Relaxed structures: Fm-3m Co2MnSi(110) on Fm-3m LiBr(100)

2 cells of Co2MnSi(110) on 3 of LiBr(100), with [1-10] along [011]; the film is strained by +3.6% and −2.4% in the plane and −0.7% along its normal. The learned potential PET-MAD placed the film on the substrate, for up to three pairs of terminations. DFT then relaxed up to 6 Å on each side of the interface, with the rest of the substrate held and the rest of the film rigid, and the same atoms of each slab alone.

The interface (21 Br, 24 Co, 21 Li, 12 Mn and 12 Si atoms), relaxed in r2SCAN+rVV10:
90
Lattice="3.8478 0 0 0 11.5434 0 0 0 43.2" pbc="T T F"
Br 1.925 1.92 7.086
Br 1.925 5.768 7.086
Br 1.925 9.615 7.086
Li 0.002 0.001 7.321
Li 0.002 3.849 7.321
Li 0.002 7.697 7.321
Li 1.936 1.931 9.8
Li 1.936 5.779 9.8
Li 1.936 9.627 9.8
Br 0.002 3.845 9.883
Br 0.002 7.692 9.883
Br 0.002 11.54 9.883
Li 0 0 12.566
Br 1.924 1.924 12.566
Li 0 3.848 12.566
Br 1.924 5.772 12.566
Li 0 7.696 12.566
Br 1.924 9.62 12.566
Br 0 0 15.287
Li 1.924 1.924 15.287
Br 0 3.848 15.287
Li 1.924 5.772 15.287
Br 0 7.696 15.287
Li 1.924 9.62 15.287
Li 0 0 18.008
Br 1.924 1.924 18.008
Li 0 3.848 18.008
Br 1.924 5.772 18.008
Li 0 7.696 18.008
Br 1.924 9.62 18.008
Br 3.838 3.81 20.695
Li 1.915 5.769 20.693
Br 3.837 7.735 20.697
Li 1.914 1.914 20.753
Li 1.915 9.627 20.753
Br 3.838 11.542 20.834
Br 1.905 5.771 23.274
Li 3.833 3.919 23.365
Li 3.832 7.624 23.366
Li 3.833 0.004 23.649
Br 1.905 1.997 23.582
Br 1.905 9.545 23.591
Mn 1.992 2.888 26.492
Mn 1.992 8.676 26.491
Co 0.069 1.355 26.679
Co 0.067 4.442 26.679
Co 0.067 7.122 26.679
Co 0.069 10.209 26.68
Si 1.995 0.011 26.771
Si 1.993 5.782 26.767
Si 0.068 2.897 28.545
Si 0.068 8.668 28.545
Mn 0.069 0.01 28.639
Co 1.993 1.486 28.608
Co 1.992 4.303 28.612
Mn 0.068 5.782 28.641
Co 1.992 7.262 28.612
Co 1.993 10.078 28.607
Si 1.991 0.01 30.554
Co 0.067 1.455 30.559
Mn 1.991 2.895 30.567
Co 0.067 4.335 30.562
Si 1.991 5.782 30.552
Co 0.067 7.229 30.562
Mn 1.991 8.67 30.567
Co 0.067 10.109 30.559
Mn 0.066 0.01 32.513
Co 1.99 1.453 32.513
Si 0.066 2.896 32.513
Co 1.99 4.339 32.513
Mn 0.066 5.782 32.513
Co 1.99 7.225 32.513
Si 0.066 8.668 32.513
Co 1.99 10.111 32.513
Si 1.99 0.01 34.47
Co 0.066 1.453 34.47
Mn 1.99 2.896 34.47
Co 0.066 4.339 34.47
Si 1.99 5.782 34.47
Co 0.066 7.225 34.47
Mn 1.99 8.668 34.47
Co 0.066 10.111 34.47
Mn 0.066 0.01 36.427
Co 1.99 1.453 36.427
Si 0.066 2.896 36.427
Co 1.99 4.339 36.427
Mn 0.066 5.782 36.427
Co 1.99 7.225 36.427
Si 0.066 8.668 36.427
Co 1.99 10.111 36.427

The strained slab of Fm-3m Co2MnSi(110) alone (24 Co, 12 Mn and 12 Si atoms), relaxed in r2SCAN+rVV10:
48
Lattice="3.8478 0 0 0 11.5434 0 0 0 23.04" pbc="T T F"
Mn 1.939 2.892 6.558
Mn 1.939 8.664 6.558
Si 1.939 0.006 6.727
Co 0.015 1.351 6.657
Co 0.015 4.432 6.657
Si 1.939 5.778 6.727
Co 0.015 7.123 6.657
Co 0.015 10.204 6.657
Si 0.015 2.892 8.539
Si 0.015 8.663 8.539
Mn 0.015 0.006 8.615
Co 1.939 1.472 8.603
Co 1.939 4.311 8.603
Mn 0.015 5.778 8.615
Co 1.939 7.244 8.603
Co 1.939 10.083 8.603
Si 1.939 0.006 10.543
Co 0.015 1.449 10.547
Co 0.015 4.335 10.547
Si 1.939 5.778 10.543
Co 0.015 7.22 10.547
Co 0.015 10.107 10.546
Mn 1.939 2.892 10.552
Mn 1.939 8.664 10.552
Mn 0.015 0.006 12.499
Co 1.939 1.449 12.499
Si 0.015 2.892 12.499
Co 1.939 4.335 12.499
Mn 0.015 5.778 12.499
Co 1.939 7.221 12.499
Si 0.015 8.664 12.499
Co 1.939 10.106 12.499
Si 1.939 0.006 14.456
Co 0.015 1.449 14.456
Mn 1.939 2.892 14.456
Co 0.015 4.335 14.456
Si 1.939 5.778 14.456
Co 0.015 7.221 14.456
Mn 1.939 8.664 14.456
Co 0.015 10.106 14.456
Mn 0.015 0.006 16.413
Co 1.939 1.449 16.413
Si 0.015 2.892 16.413
Co 1.939 4.335 16.413
Mn 0.015 5.778 16.413
Co 1.939 7.221 16.413
Si 0.015 8.664 16.413
Co 1.939 10.106 16.413
